Relaxed structures from a DFT study of an N dangling bond (backed by three Ga) near the interface of Si3N4 on the polar faces of GaN

They can include metastable forms and reference structures, such as a clean host or a free molecule. Learned potentials proposed many of the starting structures, and made any amorphous part.

A periodic cell (Ga150H41N292Si100, charge -1), relaxed in HSE06:
583
Lattice="11.0371 11.4701 0 -11.9201 11.4701 0 -0.2932 -0.2245 23.9293" pbc="T T T"
H -4.234 10.302 0.027
H 7.231 10.26 0.028
N -1.759 12.703 0.446
N 9.721 12.699 0.444
N 0.03 6.629 0.539
N -0.41 18.101 0.539
N -2.293 4.405 0.684
N -2.739 15.878 0.686
N 0.764 3.563 0.836
N 2.163 8.86 0.846
N -0.94 9.638 0.796
N -7.173 11.086 0.778
N 4.303 11.089 0.779
N -4.927 13.434 0.822
N 6.553 13.431 0.823
N -8.078 14.18 0.84
N 3.397 14.183 0.839
N 0.32 15.039 0.835
N -5.791 16.445 0.762
N 5.692 16.449 0.765
N 1.726 20.327 0.841
N -1.379 21.105 0.792
N 3.055 5.769 0.899
N -3.171 7.356 0.932
N -6.212 8.077 0.904
N 5.26 8.073 0.944
N -10.233 11.901 0.864
N 1.244 11.904 0.866
N 2.615 17.246 0.888
N -3.614 18.829 0.936
N -4.06 10.402 1.015
N 7.416 10.391 1.011
Ga -2.245 10.973 1.323
Ga 9.218 10.959 1.315
Ga -3.184 13.975 1.254
Ga 8.298 13.964 1.253
Ga 0.402 1.679 1.361
Ga -0.521 4.875 1.415
Ga 4.758 6.338 1.383
Ga 1.793 7.034 1.368
Ga -1.338 7.841 1.354
Ga 0.853 10.178 1.398
Ga 6.088 11.723 1.444
Ga -0.036 13.152 1.363
Ga 5.25 14.637 1.411
Ga -6.227 14.656 1.411
Ga -0.973 16.348 1.414
Ga 4.313 17.729 1.42
Ga 1.337 18.499 1.369
Ga -1.8 19.312 1.352
Ga 0.396 21.651 1.397
Ga 2.591 4.086 1.475
Ga -3.63 5.559 1.459
Ga 6.924 8.587 1.54
Ga -7.561 9.337 1.497
Ga 3.968 9.283 1.467
Ga -5.39 11.742 1.455
Ga -8.543 12.373 1.456
Ga 2.942 12.357 1.454
Ga 2.142 15.55 1.467
Ga -4.089 17.043 1.456
Ga -4.476 8.614 1.565
N 0.352 1.74 3.34
N -0.513 4.832 3.338
N -1.375 7.845 3.317
N -2.262 10.938 3.304
N 9.221 10.94 3.299
N -0.089 13.214 3.342
N -3.122 13.974 3.274
N 8.356 13.976 3.273
N -0.953 16.302 3.338
N -1.81 19.314 3.317
N 2.565 3.991 3.418
N -3.604 5.549 3.381
N 4.805 6.293 3.412
N 1.687 7.09 3.361
N -7.569 9.362 3.417
N 3.892 9.379 3.429
N 0.808 10.125 3.373
N -5.388 11.662 3.408
N 6.091 11.665 3.404
N -8.444 12.415 3.409
N 3.033 12.422 3.408
N -6.266 14.724 3.375
N 5.211 14.732 3.373
N 2.127 15.471 3.411
N -4.046 17.017 3.382
N 4.375 17.786 3.391
N 1.25 18.559 3.356
N 0.372 21.592 3.37
N -4.476 8.611 3.469
N 7.019 8.616 3.482
Ga 0.801 3.507 3.999
Ga -2.267 4.266 3.982
Ga 3.027 5.803 3.977
Ga -0.049 6.601 4.018
Ga -3.126 7.333 4.019
Ga 5.225 8.081 4.011
Ga 2.127 8.865 4.021
Ga -0.948 9.646 3.979
Ga -4.023 10.426 4.011
Ga 7.453 10.418 4.001
Ga -10.24 11.921 3.984
Ga 1.242 11.921 3.983
Ga -1.829 12.708 3.994
Ga 9.648 12.703 3.991
Ga -4.909 13.466 3.956
Ga 6.569 13.46 3.952
Ga -8.018 14.203 4.03
Ga 3.459 14.202 4.028
Ga 0.359 14.981 3.998
Ga -2.713 15.741 3.979
Ga -5.825 16.5 4.02
Ga 5.662 16.497 4.022
Ga 2.582 17.275 3.98
Ga -0.496 18.071 4.016
Ga -3.574 18.808 4.013
Ga 1.679 20.33 4.024
Ga -1.395 21.115 3.975
Ga -6.249 8.082 4.061
Ga 4.341 11.15 4.053
Ga -7.136 11.156 4.059
N -2.265 4.273 5.936
N -0.954 9.645 5.942
N -4.912 13.453 5.934
N 6.566 13.457 5.931
N -2.704 15.742 5.936
N 2.581 17.274 5.949
N -1.393 21.115 5.939
N -1.386 1.221 5.959
N 0.806 3.508 5.958
N 3.014 5.8 5.954
N -0.071 6.58 5.968
N -3.137 7.342 5.962
N -6.252 8.094 5.996
N 5.225 8.093 5.979
N -9.348 8.873 5.974
N 2.124 8.872 5.978
N -4.025 10.411 5.964
N 7.455 10.416 5.964
N -7.136 11.156 6.004
N 4.343 11.162 6.005
N -10.233 11.925 5.962
N 1.245 11.927 5.963
N -1.828 12.691 5.96
N -8.018 14.209 5.984
N 3.46 14.213 5.981
N 0.367 14.98 5.956
N -5.802 16.496 5.97
N 5.674 16.502 5.965
N -0.507 18.05 5.966
N -3.574 18.808 5.964
Ga 0.378 1.729 6.621
Ga -2.717 2.49 6.583
Ga 2.576 4.023 6.598
Ga -0.5 4.787 6.591
Ga -3.594 5.55 6.565
Ga 4.783 6.302 6.583
Ga 1.711 7.083 6.592
Ga -1.376 7.875 6.602
Ga -4.475 8.622 6.579
Ga 6.997 8.621 6.56
Ga -7.585 9.369 6.614
Ga 3.898 9.365 6.598
Ga -10.672 10.149 6.617
Ga 0.809 10.149 6.617
Ga -2.263 10.91 6.612
Ga 9.212 10.908 6.608
Ga -5.361 11.677 6.6
Ga 6.118 11.677 6.595
Ga -8.475 12.434 6.622
Ga 3.005 12.432 6.619
Ga -0.061 13.2 6.621
Ga -3.158 13.962 6.584
Ga -6.246 14.712 6.591
Ga 5.232 14.711 6.59
Ga 2.135 15.492 6.598
Ga -0.942 16.257 6.59
Ga -4.037 17.021 6.563
Ga 4.342 17.767 6.6
Ga 1.27 18.553 6.593
Ga -1.82 19.345 6.6
N -2.721 2.496 8.539
N -0.488 4.789 8.546
N -3.6 5.563 8.504
N -6.691 6.286 8.549
N 4.787 6.286 8.542
N 1.714 7.085 8.539
N -4.483 8.625 8.525
N 6.996 8.625 8.516
N 3.891 9.355 8.548
N -3.162 13.965 8.54
N -6.254 14.703 8.547
N 5.225 14.706 8.544
N -0.929 16.259 8.545
N -4.04 17.032 8.505
N 1.275 18.556 8.537
N 0.388 1.726 8.597
N 2.576 4.015 8.56
N -1.372 7.902 8.555
N -7.587 9.354 8.555
N -10.663 10.145 8.591
N 0.814 10.147 8.593
N -2.266 10.907 8.575
N 9.214 10.907 8.573
N -5.373 11.662 8.564
N 6.106 11.664 8.562
N -8.475 12.433 8.579
N 3.003 12.436 8.578
N -0.054 13.197 8.597
N 2.135 15.488 8.559
N -1.811 19.372 8.553
Ga -2.274 4.298 9.128
Ga -0.054 6.599 9.139
Ga -3.145 7.352 9.123
Ga -6.245 8.079 9.142
Ga 5.233 8.079 9.132
Ga -2.716 15.769 9.128
Ga -0.497 18.069 9.138
Ga -3.589 18.824 9.116
Ga -1.394 1.226 9.192
Ga 0.833 3.513 9.239
Ga -5.351 5.014 9.157
Ga 3.014 5.799 9.194
Ga -9.346 8.857 9.22
Ga 2.134 8.857 9.215
Ga -4.036 10.395 9.19
Ga 7.441 10.393 9.183
Ga -7.16 11.139 9.177
Ga 4.319 11.137 9.17
Ga -1.834 12.697 9.193
Ga -4.928 13.448 9.188
Ga 6.551 13.447 9.186
Ga -8.024 14.219 9.214
Ga 3.455 14.218 9.213
Ga 0.392 14.983 9.238
Ga -5.794 16.487 9.152
Ga 2.571 17.268 9.199
Ga -0.933 9.677 9.283
Ga -10.215 11.91 9.279
Ga 1.265 11.91 9.278
Ga -1.376 21.146 9.281
N -3.135 7.373 11.039
N -3.576 18.843 11.034
N -1.416 1.241 11.134
N -2.28 4.337 11.054
N -5.337 4.98 11.11
N 3.005 5.8 11.144
N -0.061 6.632 11.061
N -6.232 8.042 11.08
N 5.246 8.041 11.074
N -7.198 11.087 11.115
N 4.28 11.087 11.111
N -1.857 12.711 11.135
N -2.72 15.806 11.054
N -5.778 16.45 11.107
N 2.564 17.271 11.147
N -0.501 18.102 11.06
N 0.829 3.526 11.237
N -9.334 8.83 11.179
N 2.145 8.83 11.177
N -4.05 10.391 11.162
N 7.429 10.39 11.158
N -4.927 13.429 11.158
N 6.552 13.43 11.156
N -8.024 14.224 11.171
N 3.455 14.225 11.171
N 0.388 14.997 11.236
N -0.926 9.739 11.319
N -10.203 11.893 11.261
N 1.276 11.894 11.26
N -1.367 21.209 11.318
Ga -2.705 2.561 11.697
Ga -0.517 4.864 11.652
Ga -3.606 5.619 11.716
Ga -6.68 6.246 11.708
Ga 4.798 6.247 11.704
Ga -1.388 7.893 11.733
Ga -4.48 8.582 11.706
Ga 6.998 8.581 11.701
Ga -7.548 9.276 11.748
Ga 3.931 9.275 11.742
Ga -5.444 11.625 11.718
Ga 6.035 11.624 11.714
Ga -3.146 14.031 11.698
Ga -0.959 16.334 11.652
Ga -4.048 17.089 11.713
Ga -1.831 19.363 11.731
Ga 0.353 1.71 11.844
Ga 1.674 7.05 11.814
Ga -0.087 13.18 11.843
Ga -6.254 14.685 11.772
Ga 5.225 14.683 11.773
Ga 1.232 18.52 11.817
Ga 2.605 4.051 11.921
Ga -2.35 10.998 11.862
Ga 9.127 10.998 11.858
Ga -8.431 12.429 11.859
Ga 3.049 12.428 11.857
Ga 2.164 15.52 11.922
Ga -10.551 10.102 12.005
Ga 0.929 10.102 12.004
H 0.212 1.517 13.388
H -8.177 12.579 13.444
H 3.301 12.579 13.442
H -0.227 12.991 13.388
N -2.53 2.947 13.55
N -2.972 14.417 13.55
N -0.681 5.194 13.587
N -3.393 5.767 13.633
N -6.462 6.089 13.605
N 5.016 6.088 13.601
N -1.487 7.809 13.631
N -4.498 8.268 13.596
N 6.981 8.268 13.592
N -5.811 11.479 13.554
N 5.667 11.481 13.55
N -1.122 16.664 13.586
N -3.834 17.237 13.63
N -1.928 19.279 13.628
N 1.396 7.128 13.739
N -7.422 8.669 13.743
N 4.056 8.669 13.74
N 0.955 18.597 13.74
N 2.949 4.273 13.8
N 2.507 15.744 13.8
N -2.894 11.467 13.941
N 8.585 11.467 13.938
N -6.344 14.594 13.872
N 5.134 14.595 13.873
H -0.015 4.531 14.008
N -9.913 9.809 13.961
N 1.565 9.81 13.96
H -0.457 16.001 14.009
Si -2.321 4.567 14.079
H -7.215 9.602 14.127
H 4.264 9.602 14.123
H -5.375 14.848 14.09
H 6.103 14.848 14.092
Si -2.763 16.038 14.077
Si -3.522 18.878 14.149
Si -3.08 7.407 14.152
Si -5.985 7.598 14.195
Si 5.494 7.598 14.192
Si -0.222 6.831 14.264
Si -0.664 18.301 14.264
Si -7.369 16.109 14.359
Si 4.109 16.108 14.361
H 0.458 2.652 14.464
Si 2.381 8.333 14.481
H -2.155 10.972 14.489
H 9.323 10.972 14.486
H 0.016 14.122 14.464
Si 1.939 19.803 14.482
Si -4.517 11.179 14.625
Si 6.961 11.179 14.622
Si -6.311 12.804 14.586
Si 5.168 12.804 14.585
Si -3.077 13.184 14.714
Si 8.402 13.183 14.713
N 0.558 3.395 15.158
N 0.116 14.866 15.157
Si 2.179 3.908 15.272
Si -10.579 10.593 15.256
Si 0.9 10.593 15.256
N -4.657 12.843 15.288
N 6.822 12.843 15.286
Si 1.736 15.378 15.273
N -10.393 12.269 15.509
N 1.085 12.27 15.51
N -2.269 4.319 15.744
N -0.801 10.645 15.678
N -2.711 15.79 15.743
N -1.243 22.115 15.679
N -8.55 14.208 15.845
N 2.926 14.21 15.847
N -1.37 1.833 15.906
N -5.786 7.644 15.905
N 5.693 7.643 15.903
N -3.012 7.85 15.859
N -4.889 10.171 15.928
N 6.589 10.171 15.923
N -7.258 11.933 15.904
N 4.221 11.936 15.903
N -1.812 13.304 15.907
N -3.453 19.321 15.855
N -0.393 6.78 16.013
N -0.834 18.251 16.013
N -7.22 16.298 16.089
N 4.259 16.298 16.091
Si -0.86 3.456 16.172
N -8.674 8.037 16.171
N 2.805 8.036 16.169
Si -1.302 14.927 16.172
Si -0.093 0.801 16.283
Si -0.535 12.271 16.284
Si -8.895 12.646 16.28
Si 2.584 12.647 16.28
H -2.43 5.105 16.358
N 1.949 5.251 16.404
Si -4.442 8.584 16.439
Si 7.037 8.584 16.436
H -2.875 16.574 16.358
N 1.507 16.722 16.404
Si -1.673 7.577 16.899
Si -7.102 7.925 16.901
Si 4.378 7.924 16.899
N -10.188 10.022 16.895
N 1.29 10.022 16.894
Si -6.205 10.864 16.92
Si 5.275 10.864 16.918
Si -2.116 19.048 16.898
Si -7.387 14.807 16.983
Si 4.09 14.807 16.985
H -5.507 13.516 17.066
H 5.972 13.52 17.064
Si 3.443 5.391 17.206
Si 0.492 5.747 17.155
Si 3.001 16.86 17.207
Si 0.05 17.218 17.155
Si -0.361 10.194 17.299
Si -0.803 21.665 17.299
N -7.233 9.574 17.521
N 4.246 9.574 17.515
N -0.409 4.21 17.612
Si -8.966 9.159 17.599
Si 2.513 9.159 17.597
N -0.851 15.681 17.612
N -6.234 13.819 17.716
N 5.246 13.822 17.717
H -4.664 6.048 17.844
H -5.105 17.52 17.847
N -1.176 8.911 17.935
N -9.33 12.824 17.924
N 2.151 12.826 17.924
N -1.616 20.38 17.935
N -0.138 0.313 18.002
N -0.583 11.781 18.003
N -2.075 6.427 18.092
N 4.063 6.696 18.1
N 7.087 8.768 18.148
N -2.518 17.898 18.09
N 3.622 18.166 18.102
N 3.499 3.998 18.201
N -4.396 8.766 18.152
N -5.078 11.588 18.175
N 6.406 11.589 18.169
N 3.057 15.47 18.205
H -9.877 12.084 18.336
H 1.62 12.08 18.344
N 0.604 6.745 18.584
N 0.164 18.215 18.585
H -3.189 13.614 18.704
H 8.294 13.613 18.702
Si -3.546 5.989 18.8
Si -3.987 17.462 18.803
Si -4.111 10.36 18.878
Si 7.371 10.36 18.874
Si -9.238 14.194 18.941
Si 2.238 14.194 18.945
N -1.82 2.208 19.118
Si -1.412 3.889 19.052
N -2.265 13.677 19.118
Si -1.856 15.359 19.051
Si -6.024 12.748 19.155
Si 5.458 12.744 19.15
N -3.119 4.424 19.342
N -9.366 8.843 19.332
N 2.11 8.843 19.328
N -3.56 15.896 19.341
Si -1.107 0.683 19.421
Si -0.906 6.51 19.378
Si -1.551 12.153 19.421
Si -1.349 17.981 19.375
N -2.5 10.671 19.494
N 8.983 10.673 19.489
Si -1.368 9.295 19.636
Si -1.811 20.765 19.637
Si -4.974 8.122 19.718
Si 6.507 8.126 19.718
Si 4.284 6.279 19.827
Si 3.837 17.743 19.824
Si 1.606 7.263 19.935
N 4.538 11.403 19.939
Si 1.163 18.733 19.937
N 1.316 3.029 19.971
N -6.939 11.394 19.954
N 0.865 14.499 19.968
N -0.54 4.975 20.074
N -8.082 13.75 20.106
N 3.382 13.754 20.121
N -0.984 16.446 20.074
N -3.978 6.857 20.248
N -6.489 16.368 20.169
N 4.986 16.369 20.177
N -4.416 18.333 20.25
N 2.567 5.859 20.265
N -1.583 7.772 20.315
N -6.581 7.922 20.268
N 4.9 7.928 20.258
N -4.835 9.75 20.316
N 6.649 9.753 20.312
N 2.125 17.329 20.269
N -2.018 19.241 20.314
Si -4.366 4.043 20.44
N -5.513 13.947 20.362
N 5.961 13.948 20.36
Si -4.805 15.516 20.443
N -9.775 11.788 20.503
N 1.699 11.789 20.498
Si 1.134 4.657 20.615
N -0.022 9.887 20.581
Si -9.756 10.062 20.573
Si 1.726 10.062 20.571
Si 0.687 16.125 20.614
N -0.464 21.36 20.58
Si -6.693 9.737 20.802
Si 4.794 9.744 20.804
Si -8.141 12.195 20.802
Si 3.336 12.188 20.804
Si -7.017 14.831 20.759
Si 4.458 14.827 20.759
N -0.48 0.935 21.136
Si 1.138 1.599 21.056
H -0.379 10.7 21.098
N -0.927 12.403 21.138
Si 0.693 13.069 21.054
H -0.822 22.171 21.098
Si -2.784 7.368 21.47
N 0.694 7.356 21.541
H 0.151 8.217 21.494
Si -3.223 18.849 21.473
N 0.257 18.829 21.547
H -0.29 19.687 21.496
N -8.335 9.884 21.667
N 3.15 9.9 21.653
Si -4.213 10.088 21.916
Si 7.267 10.102 21.915
N 7.937 11.76 22.141
N -4.112 4.298 22.176
N -3.547 11.745 22.153
N -4.554 15.769 22.174
N 0.777 4.827 22.321
N -3.278 8.737 22.32
N 8.226 8.763 22.307
N 0.333 16.297 22.321
N -1.931 6.022 22.358
N -5.945 10.143 22.399
N 5.545 10.191 22.378
N -7.402 15.097 22.411
N 4.079 15.096 22.416
N -2.372 17.495 22.358
Si -1.666 1.257 22.508
N 1.68 2.299 22.539
N -1.351 3.031 22.524
H -4.349 12.287 22.49
H 7.133 12.3 22.474
N -7.844 12.404 22.475
N 3.631 12.402 22.476
Si -2.11 12.725 22.51
N 1.235 13.77 22.538
N -1.797 14.5 22.525
H -5.987 6.109 22.565
H 5.486 6.119 22.562
Si -0.164 6.231 22.647
Si -0.609 17.702 22.646
Si -2.505 4.392 22.84
Si -2.953 15.866 22.841
Si -6.139 16.201 22.946
Si 5.347 16.183 22.944
Si 0.385 3.35 23.046
Si -7.422 10.825 22.958
Si 4.065 10.82 22.965
Si -8.487 13.874 23.05
Si 2.988 13.866 23.048
Si -0.062 14.82 23.044
H -1.298 9.398 23.707
H -1.746 20.863 23.703
H -6.465 7.906 23.816
H 1.936 8.63 23.757
H 1.487 20.104 23.751
H -3.513 7.289 23.853
H -3.979 18.756 23.859
